Relaxed point defects in BiIn2GaS6 (P21/m)

Each is one defect in a periodic cell, named by the atoms that it adds and removes. Nearby atoms may have rearranged, and its site needn't be the most stable one. Unless it was free, the lattice is the bulk crystal's, which may come from another functional.

One interstitial Ni atom (Bi6Ga6In12NiS36, charge +1, atomic moments summing to 0.9 μB), loosely relaxed in r2SCAN+rVV10:
61
Lattice="11.1858 0 -0.0145 0 11.3996 0 -5.5265 0 10.9693" pbc="T T T"
S 6.773 0.996 0.818
S 6.769 4.745 0.82
S 6.79 8.57 0.817
Ga 3.29 2.871 1.042
Ga 3.278 6.685 1.01
Ga 3.276 10.46 1.005
S 1.911 8.572 1.272
S 2.03 0.956 1.457
S 2.032 4.788 1.457
S 9.876 2.868 2.408
In 7.324 6.637 2.377
In 7.328 10.503 2.376
In 7.304 2.869 2.459
S 9.877 6.696 2.454
S 9.881 10.441 2.453
S 4.642 2.869 2.935
S 4.644 6.733 2.917
S 4.649 10.413 2.904
In 2.413 8.568 3.749
In 3.108 0.976 3.911
In 3.108 4.763 3.913
Ni 4.845 8.578 4.181
Bi -1.107 0.981 4.293
S 7.42 0.962 4.345
Bi -1.109 4.752 4.292
S 7.419 4.778 4.345
S 7.258 8.569 4.299
Bi -1.224 8.567 4.364
S 1.495 2.868 4.722
S 1.38 6.584 4.78
S 1.387 10.552 4.782
S 4.228 0.948 6.224
S 4.225 4.793 6.229
S 4.27 8.563 6.307
S -1.744 2.868 6.633
S -1.758 6.67 6.635
S -1.758 10.469 6.635
Bi 6.78 2.872 6.706
Bi 6.762 6.661 6.78
Bi 6.766 10.48 6.784
In 2.615 2.867 7.049
In 2.619 6.652 7.087
In 2.626 10.484 7.085
S 1.098 0.973 8.042
S 1.096 4.763 8.042
S 1.123 8.569 8.028
In -1.591 0.975 8.533
In -1.593 4.765 8.533
In -1.571 8.568 8.517
S -4.174 0.989 8.606
S -4.175 4.756 8.608
S -4.14 8.57 8.63
S 3.761 2.868 9.501
S 3.758 6.659 9.533
S 3.76 10.473 9.53
Ga 2.487 0.979 9.921
Ga 2.485 4.756 9.922
Ga 2.499 8.566 9.924
S -1.038 2.87 10.125
S -1.018 6.668 10.118
S -1.018 10.468 10.115

One interstitial Ni atom (Bi6Ga6In12NiS36, charge +3, atomic moments summing to 2.4 μB), loosely relaxed in r2SCAN+rVV10:
61
Lattice="11.1858 0 -0.0145 0 11.3996 0 -5.5265 0 10.9693" pbc="T T T"
Ni 5.664 10.469 0.735
S 6.91 0.885 0.808
S 6.899 8.639 0.807
S 6.743 4.753 0.856
Ga 3.128 2.855 0.972
Ga 3.129 6.646 0.971
Ga 2.712 10.448 1.058
S 1.89 4.752 1.432
S 1.731 1.052 1.479
S 1.729 8.446 1.482
S 9.777 2.834 2.392
S 9.771 6.672 2.387
S -1.124 10.452 2.439
In 7.195 2.909 2.571
In 7.191 6.598 2.57
In 7.614 10.449 2.67
S 4.496 10.451 2.665
S 4.545 2.823 2.849
S 4.542 6.68 2.849
In 3.026 1.02 3.903
In 3.056 4.751 3.88
In 3.022 8.482 3.901
Bi -1.105 4.754 4.227
Bi -1.016 1.012 4.29
S 7.433 0.951 4.349
Bi -1.02 8.488 4.286
S 7.432 8.549 4.35
S 7.387 4.753 4.409
S 1.427 2.874 4.747
S 1.425 6.626 4.746
S 1.533 10.45 4.681
S 4.232 0.97 6.188
S 4.214 4.753 6.197
S 4.227 8.535 6.188
S -1.76 2.886 6.589
S -1.765 6.613 6.587
S -1.725 10.451 6.664
Bi 6.74 2.874 6.788
Bi 6.734 6.629 6.787
Bi 6.768 10.451 6.768
In 2.673 10.455 7
In 2.614 2.866 7.053
In 2.609 6.637 7.054
S 1.106 0.911 8.043
S 1.103 8.595 8.041
S 1.097 4.751 8.075
In -1.557 1.028 8.409
In -1.557 8.467 8.407
In -1.546 4.749 8.528
S -4.148 0.95 8.607
S -4.153 4.752 8.637
S -4.15 8.548 8.61
S 3.773 2.864 9.521
S 3.766 6.643 9.523
S 3.858 10.451 9.463
Ga 2.581 0.93 9.83
Ga 2.573 8.579 9.832
Ga 2.476 4.751 9.956
S -1.064 2.812 10.141
S -1.064 6.685 10.139
S -1.453 10.439 10.181
